Relaxed structures: P63/mmc Ta3AlC2(0001) on Pnma PtSi(100)

8 cells of Ta3AlC2(0001) on 3 of PtSi(100), with [11-20] along [001]; the film is strained by +1.4% and −3.8% in the plane and +1.1% along its normal. The learned potential PET-MAD placed the film on the substrate, for up to three pairs of terminations. DFT then relaxed up to 6 Å on each side of the interface, with the rest of the substrate held and the rest of the film rigid, and the same atoms of each slab alone.

The interface (16 Al, 32 C, 30 Pt, 30 Si and 48 Ta atoms), relaxed in r2SCAN+rVV10:
156
Lattice="0 5.9317 0 -10.8184 0 0 0 0 44.8" pbc="T T F"
Si -9.926 0.511 6.554
Si -6.319 0.511 6.554
Si -2.713 0.511 6.554
Pt -8.123 1.81 7.37
Pt -4.517 1.81 7.37
Pt -0.911 1.81 7.37
Pt -9.924 4.213 7.477
Pt -6.318 4.213 7.477
Pt -2.712 4.213 7.477
Si -8.119 5.472 8.318
Si -4.513 5.472 8.318
Si -0.907 5.472 8.318
Si -9.921 2.467 9.151
Si -6.315 2.467 9.151
Si -2.709 2.467 9.151
Pt -8.12 1.109 10.207
Pt -4.513 1.109 10.207
Pt -0.907 1.109 10.207
Pt -9.924 4.755 10.296
Pt -6.318 4.755 10.296
Pt -2.712 4.755 10.296
Si -8.119 3.408 11.171
Si -4.513 3.408 11.171
Si -0.907 3.408 11.171
Si -9.917 0.491 12.037
Si -6.311 0.491 12.037
Si -2.705 0.491 12.037
Pt -8.114 1.819 13.003
Pt -4.508 1.819 13.003
Pt -0.901 1.819 13.003
Pt -9.917 4.113 13.06
Pt -6.311 4.113 13.06
Pt -2.705 4.113 13.06
Si -8.114 5.441 14.027
Si -4.508 5.441 14.027
Si -0.901 5.441 14.027
Si -9.938 2.492 14.832
Si -6.307 2.497 14.834
Si -2.708 2.462 14.821
Pt -4.52 1.142 15.818
Pt -0.908 1.14 15.834
Pt -8.123 1.178 15.777
Pt -2.716 4.75 15.815
Pt -9.939 4.803 15.888
Pt -6.307 4.8 15.906
Si -8.127 3.533 16.82
Si -4.569 3.392 16.882
Si -0.846 3.39 16.885
Si -2.705 0.563 17.545
Si -9.908 0.545 17.642
Si -6.343 0.554 17.636
Pt -2.702 3.791 18.482
Pt -8.129 1.944 18.568
Pt -4.566 1.703 18.74
Pt -0.844 1.719 18.793
Pt -9.931 4.186 18.775
Pt -6.306 4.169 18.804
Si -4.229 5.299 19.299
Si -1.202 5.333 19.307
Si -8.101 5.686 19.327
Ta -2.735 1.405 21.196
Ta -5.42 2.867 21.227
Ta -0.011 2.897 21.229
Ta -8.144 4.309 21.335
Ta -2.718 4.385 21.298
Ta -10.788 5.868 21.341
Ta -5.468 5.87 21.318
Ta -8.141 1.392 21.352
C -0.946 1.414 22.522
C -3.646 2.869 22.517
C -3.639 5.867 22.546
C -6.349 1.428 22.566
C -9.087 2.862 22.586
C -6.336 4.351 22.552
C -0.914 4.371 22.559
C -9.011 5.824 22.602
Ta -9.969 1.4 23.887
Ta -4.556 1.406 23.867
Ta -7.254 2.879 23.885
Ta -1.855 2.881 23.853
Ta -9.962 4.357 23.895
Ta -4.551 4.362 23.854
Ta -7.255 5.844 23.892
Ta -1.85 5.852 23.875
C -8.181 1.396 25.207
C -2.771 1.4 25.191
C -5.471 2.885 25.198
C -0.078 2.877 25.2
C -8.177 4.361 25.21
C -2.77 4.363 25.194
C -5.467 5.844 25.195
C -0.073 5.846 25.201
Ta -6.394 1.397 26.479
Ta -0.985 1.397 26.479
Ta -9.098 2.88 26.479
Ta -3.689 2.88 26.479
Ta -6.394 4.363 26.479
Ta -0.985 4.363 26.479
Ta -9.098 5.846 26.479
Ta -3.689 5.846 26.479
Al -10.028 1.394 28.715
Al -4.619 1.394 28.715
Al -7.324 2.877 28.715
Al -1.915 2.877 28.715
Al -10.028 4.36 28.715
Al -4.619 4.36 28.715
Al -7.324 5.843 28.715
Al -1.915 5.843 28.715
Ta -6.391 1.396 30.951
Ta -0.982 1.396 30.951
Ta -9.096 2.878 30.951
Ta -3.687 2.878 30.951
Ta -6.391 4.361 30.951
Ta -0.982 4.361 30.951
Ta -9.096 5.844 30.951
Ta -3.687 5.844 30.951
C -8.172 1.395 32.239
C -2.762 1.395 32.239
C -5.467 2.878 32.239
C -0.058 2.878 32.239
C -8.172 4.361 32.239
C -2.762 4.361 32.239
C -5.467 5.844 32.239
C -0.058 5.844 32.239
Ta -9.957 1.396 33.555
Ta -4.548 1.396 33.555
Ta -7.252 2.879 33.555
Ta -1.843 2.879 33.555
Ta -9.957 4.362 33.555
Ta -4.548 4.362 33.555
Ta -7.252 5.844 33.555
Ta -1.843 5.844 33.555
C -6.334 1.395 34.874
C -0.924 1.395 34.874
C -9.038 2.878 34.874
C -3.629 2.878 34.874
C -6.334 4.361 34.874
C -0.924 4.361 34.874
C -9.038 5.844 34.874
C -3.629 5.844 34.874
Ta -8.113 1.397 36.14
Ta -2.704 1.397 36.14
Ta -10.817 2.879 36.14
Ta -5.408 2.879 36.14
Ta -8.113 4.362 36.14
Ta -2.704 4.362 36.14
Ta -10.817 5.845 36.14
Ta -5.408 5.845 36.14
Al -9.886 1.39 38.349
Al -4.477 1.39 38.349
Al -7.181 2.873 38.349
Al -1.772 2.873 38.349
Al -9.886 4.356 38.349
Al -4.477 4.356 38.349
Al -7.181 5.839 38.349
Al -1.772 5.839 38.349

The strained slab of P63/mmc Ta3AlC2(0001) alone (16 Al, 32 C and 48 Ta atoms), relaxed in r2SCAN+rVV10:
96
Lattice="0 5.9317 0 -10.8184 0 0 0 0 30.24" pbc="T T F"
Ta -8.132 1.327 6.607
Ta -2.722 1.327 6.607
Ta -5.427 2.81 6.608
Ta -0.018 2.81 6.608
Ta -8.131 4.293 6.607
Ta -2.722 4.293 6.608
Ta -5.427 5.776 6.608
Ta -0.017 5.775 6.608
C -6.352 1.327 7.838
C -0.943 1.327 7.838
C -9.056 2.81 7.838
C -3.647 2.81 7.838
C -6.352 4.293 7.838
C -0.943 4.293 7.838
C -9.056 5.775 7.838
C -3.647 5.775 7.838
Ta -9.978 1.327 9.153
Ta -4.569 1.327 9.153
Ta -7.274 2.809 9.153
Ta -1.865 2.809 9.153
Ta -9.978 4.293 9.153
Ta -4.569 4.293 9.153
Ta -7.274 5.776 9.153
Ta -1.864 5.776 9.153
C -8.198 1.327 10.495
C -2.789 1.327 10.495
C -5.494 2.809 10.495
C -0.085 2.809 10.495
C -8.198 4.292 10.495
C -2.789 4.292 10.495
C -5.494 5.775 10.495
C -0.085 5.775 10.495
Ta -6.423 1.327 11.784
Ta -1.014 1.327 11.784
Ta -9.127 2.809 11.784
Ta -3.718 2.809 11.784
Ta -6.423 4.293 11.784
Ta -1.014 4.293 11.784
Ta -9.127 5.775 11.784
Ta -3.718 5.775 11.784
Al -10.057 1.324 14.02
Al -4.648 1.324 14.02
Al -7.353 2.807 14.02
Al -1.944 2.807 14.02
Al -10.057 4.29 14.02
Al -4.648 4.29 14.02
Al -7.353 5.772 14.02
Al -1.944 5.772 14.02
Ta -6.42 1.325 16.256
Ta -1.011 1.325 16.256
Ta -9.125 2.808 16.256
Ta -3.716 2.808 16.256
Ta -6.42 4.291 16.256
Ta -1.011 4.291 16.256
Ta -9.125 5.774 16.256
Ta -3.716 5.774 16.256
C -8.201 1.325 17.544
C -2.791 1.325 17.544
C -5.496 2.808 17.544
C -0.087 2.808 17.544
C -8.201 4.291 17.544
C -2.791 4.291 17.544
C -5.496 5.774 17.544
C -0.087 5.774 17.544
Ta -9.986 1.326 18.86
Ta -4.577 1.326 18.86
Ta -7.281 2.808 18.86
Ta -1.872 2.808 18.86
Ta -9.986 4.291 18.86
Ta -4.577 4.291 18.86
Ta -7.281 5.774 18.86
Ta -1.872 5.774 18.86
C -6.363 1.325 20.179
C -0.954 1.325 20.179
C -9.067 2.808 20.179
C -3.658 2.808 20.179
C -6.363 4.291 20.179
C -0.954 4.291 20.179
C -9.067 5.774 20.179
C -3.658 5.774 20.179
Ta -8.142 1.326 21.445
Ta -2.732 1.326 21.445
Ta -5.437 2.809 21.445
Ta -0.028 2.809 21.445
Ta -8.142 4.292 21.445
Ta -2.732 4.292 21.445
Ta -5.437 5.775 21.445
Ta -0.028 5.775 21.445
Al -9.915 1.32 23.654
Al -4.506 1.32 23.654
Al -7.21 2.803 23.654
Al -1.801 2.803 23.654
Al -9.915 4.286 23.654
Al -4.506 4.286 23.654
Al -7.21 5.769 23.654
Al -1.801 5.769 23.654
